Relaxed surfaces of Y2O3 (C2/m)

Miller indices refer to the conventional cell with roughly a = 13.9 Å, b = 3.5 Å, c = 8.6 Å, beta = 100.2°. A slab's termination, or an adsorbate's site, needn't be the most stable one. Unless it was free, the lattice is the bulk crystal's, which may come from another functional.

A (20-1) slab with H2O added as an adsorbate (2 H, 37 O and 24 Y atoms), relaxed in r2SCAN with the first 18 atoms held:
63
Lattice="6.9785 0 0 1.7446 10.0768 0 0 0 25.8746" pbc="T T F"
O 3.484 4.171 6.476
O 6.974 4.17 6.477
O 1.738 7.52 6.506
O 5.229 7.52 6.507
Y 1.741 5.317 7.119
Y 5.23 5.317 7.119
Y 3.484 8.523 7.324
Y 6.973 8.526 7.323
O 1.739 0.817 7.396
O 5.228 0.818 7.394
Y 3.485 2.209 7.583
Y 6.974 2.208 7.583
O 1.74 3.616 8.644
O 5.228 3.616 8.644
O 3.483 6.397 8.7
O 6.973 6.393 8.703
O 1.739 9.097 8.946
O 5.229 9.096 8.946
O 3.486 1.732 9.885
O 6.974 1.732 9.883
Y 1.739 0.309 10.042
Y 5.229 0.306 10.042
Y 3.484 4.04 10.18
Y 6.973 4.041 10.178
Y 1.739 7.233 10.167
Y 5.229 7.231 10.169
O 1.74 5.22 10.999
O 5.228 5.217 11.003
O 3.485 8.236 11.12
O 6.973 8.231 11.123
O 1.74 0.619 12.262
O 5.228 0.616 12.26
O 3.48 3.631 12.368
O 6.977 3.63 12.365
Y 3.49 1.623 13.211
Y 6.968 1.623 13.215
Y 1.739 4.815 13.181
Y 5.229 4.804 13.189
Y 3.485 8.546 13.334
Y 6.973 8.539 13.345
O 1.745 7.125 13.479
O 5.221 7.123 13.482
O 1.739 9.844 14.455
O 5.231 9.845 14.456
O 1.74 2.454 14.677
O 5.229 2.492 14.662
O 3.483 5.244 14.723
O 6.976 5.237 14.716
Y 1.745 6.642 15.781
Y 5.222 6.643 15.782
O 6.972 8.015 15.909
Y 1.741 0.343 16.039
O 3.486 8.04 15.976
Y 5.224 0.265 16.095
Y 3.485 3.541 16.24
Y 6.972 3.544 16.238
O 3.467 1.356 16.901
O 6.995 1.361 16.901
O 1.741 4.687 16.888
O 5.228 4.684 16.895
H 6.037 0.662 18.491
O 5.278 0.049 18.554
H 4.498 0.631 18.59

A (20-1) slab with H2O added as an adsorbate (2 H, 37 O and 24 Y atoms), relaxed in r2SCAN with the first 18 atoms held:
63
Lattice="6.9785 0 0 1.7446 10.0768 0 0 0 25.8746" pbc="T T F"
O 3.484 4.171 6.476
O 6.974 4.17 6.477
O 1.738 7.52 6.506
O 5.229 7.52 6.507
Y 1.741 5.317 7.119
Y 5.23 5.317 7.119
Y 3.484 8.523 7.324
Y 6.973 8.526 7.323
O 1.739 0.817 7.396
O 5.228 0.818 7.394
Y 3.485 2.209 7.583
Y 6.974 2.208 7.583
O 1.74 3.616 8.644
O 5.228 3.616 8.644
O 3.483 6.397 8.7
O 6.973 6.393 8.703
O 1.739 9.097 8.946
O 5.229 9.096 8.946
O 3.484 1.735 9.889
O 6.975 1.735 9.887
Y 1.739 0.304 10.036
Y 5.228 0.307 10.035
Y 3.482 4.041 10.184
Y 6.976 4.042 10.183
Y 1.74 7.231 10.17
Y 5.228 7.228 10.168
O 1.74 5.22 11.005
O 5.229 5.214 11.005
O 3.486 8.229 11.119
O 6.971 8.233 11.117
O 1.738 0.619 12.246
O 5.23 0.625 12.243
O 3.481 3.642 12.379
O 6.977 3.64 12.379
Y 3.481 1.617 13.187
Y 6.975 1.616 13.189
Y 1.74 4.836 13.205
Y 5.23 4.8 13.19
Y 3.484 8.53 13.346
Y 6.973 8.535 13.334
O 1.735 7.122 13.485
O 5.23 7.095 13.482
O 1.731 9.836 14.419
O 5.236 9.84 14.41
O 1.739 2.436 14.683
O 5.229 2.463 14.672
O 3.47 5.229 14.759
O 6.992 5.231 14.758
Y 5.225 6.624 15.773
Y 1.739 6.675 15.848
O 3.502 8.047 15.885
O 6.953 8.042 15.932
Y 1.741 0.326 16.032
Y 5.227 0.309 16.03
Y 3.5 3.496 16.245
Y 6.963 3.492 16.238
O 3.491 1.308 16.869
O 6.967 1.306 16.868
O 5.235 4.659 16.906
O 1.741 4.573 16.973
H 1.729 5.709 18.154
O 1.79 6.701 18.317
H 8.061 6.949 18.916

A (20-1) slab with H2O added as an adsorbate (2 H, 37 O and 24 Y atoms), relaxed in r2SCAN with the first 18 atoms held:
63
Lattice="6.9785 0 0 1.7446 10.0768 0 0 0 25.8746" pbc="T T F"
O 3.484 4.171 6.476
O 6.974 4.17 6.477
O 1.738 7.52 6.506
O 5.229 7.52 6.507
Y 1.741 5.317 7.119
Y 5.23 5.317 7.119
Y 3.484 8.523 7.324
Y 6.973 8.526 7.323
O 1.739 0.817 7.396
O 5.228 0.818 7.394
Y 3.485 2.209 7.583
Y 6.974 2.208 7.583
O 1.74 3.616 8.644
O 5.228 3.616 8.644
O 3.483 6.397 8.7
O 6.973 6.393 8.703
O 1.739 9.097 8.946
O 5.229 9.096 8.946
O 3.486 1.726 9.877
O 6.974 1.731 9.883
Y 1.739 0.314 10.054
Y 5.229 0.312 10.056
Y 3.481 4.032 10.17
Y 6.977 4.041 10.171
Y 1.74 7.24 10.163
Y 5.228 7.236 10.179
O 1.745 5.227 10.997
O 5.225 5.206 10.984
O 6.975 8.248 11.12
O 3.482 8.255 11.113
O 1.734 0.624 12.303
O 5.231 0.619 12.302
O 3.473 3.602 12.35
O 6.986 3.624 12.356
Y 5.219 4.777 13.148
Y 1.751 4.816 13.167
Y 3.485 1.621 13.288
Y 6.97 1.643 13.267
Y 6.95 8.548 13.341
Y 3.505 8.561 13.333
O 5.215 7.122 13.398
O 1.749 7.173 13.48
O 5.233 9.819 14.493
O 1.729 9.914 14.595
O 1.727 2.546 14.691
O 5.238 2.586 14.65
O 3.485 5.227 14.691
O 6.978 5.3 14.66
Y 5.209 6.603 15.704
Y 1.752 6.695 15.75
O 3.539 7.995 15.858
O 6.913 7.972 15.877
Y 5.262 0.129 16.21
Y 1.704 0.165 16.189
Y 3.486 3.514 16.229
Y 6.987 3.701 16.172
O 3.488 1.255 16.894
O 5.211 4.711 16.883
O 1.767 4.759 16.874
O 6.962 1.641 17.021
O 1.753 9.412 17.662
H 6.967 1.278 17.915
H 1.766 8.594 18.163

A (20-1) slab (36 O and 24 Y atoms), relaxed in r2SCAN with the first 18 atoms held:
60
Lattice="6.9785 0 0 1.7446 10.0768 0 0 0 25.8746" pbc="T T F"
O 3.484 4.171 6.476
O 6.974 4.17 6.477
O 1.738 7.52 6.506
O 5.229 7.52 6.507
Y 1.741 5.317 7.119
Y 5.23 5.317 7.119
Y 3.484 8.523 7.324
Y 6.973 8.526 7.323
O 1.739 0.817 7.396
O 5.228 0.818 7.394
Y 3.485 2.209 7.583
Y 6.974 2.208 7.583
O 1.74 3.616 8.644
O 5.228 3.616 8.644
O 3.483 6.397 8.7
O 6.973 6.393 8.703
O 1.739 9.097 8.946
O 5.229 9.096 8.946
O 3.486 1.732 9.883
O 6.974 1.733 9.882
Y 1.739 0.308 10.04
Y 5.229 0.308 10.041
Y 3.484 4.039 10.183
Y 6.973 4.04 10.182
Y 1.739 7.229 10.167
Y 5.229 7.229 10.167
O 1.74 5.218 11.004
O 5.228 5.218 11.004
O 3.484 8.23 11.122
O 6.973 8.23 11.122
O 1.739 0.619 12.254
O 5.228 0.619 12.254
O 3.484 3.63 12.37
O 6.973 3.63 12.369
Y 3.484 1.619 13.209
Y 6.973 1.619 13.21
Y 1.739 4.808 13.192
Y 5.228 4.808 13.193
Y 3.484 8.54 13.337
Y 6.973 8.54 13.337
O 1.738 7.115 13.49
O 5.227 7.115 13.491
O 1.739 9.829 14.43
O 5.229 9.828 14.43
O 1.739 2.454 14.673
O 5.229 2.455 14.673
O 3.484 5.232 14.729
O 6.974 5.232 14.729
Y 1.738 6.639 15.79
Y 5.228 6.64 15.791
O 3.484 8.03 15.976
O 6.974 8.03 15.977
Y 1.739 0.325 16.051
Y 5.229 0.324 16.051
Y 3.483 3.532 16.256
Y 6.972 3.532 16.256
O 3.484 1.329 16.867
O 6.974 1.329 16.867
O 1.739 4.678 16.898
O 5.228 4.679 16.898
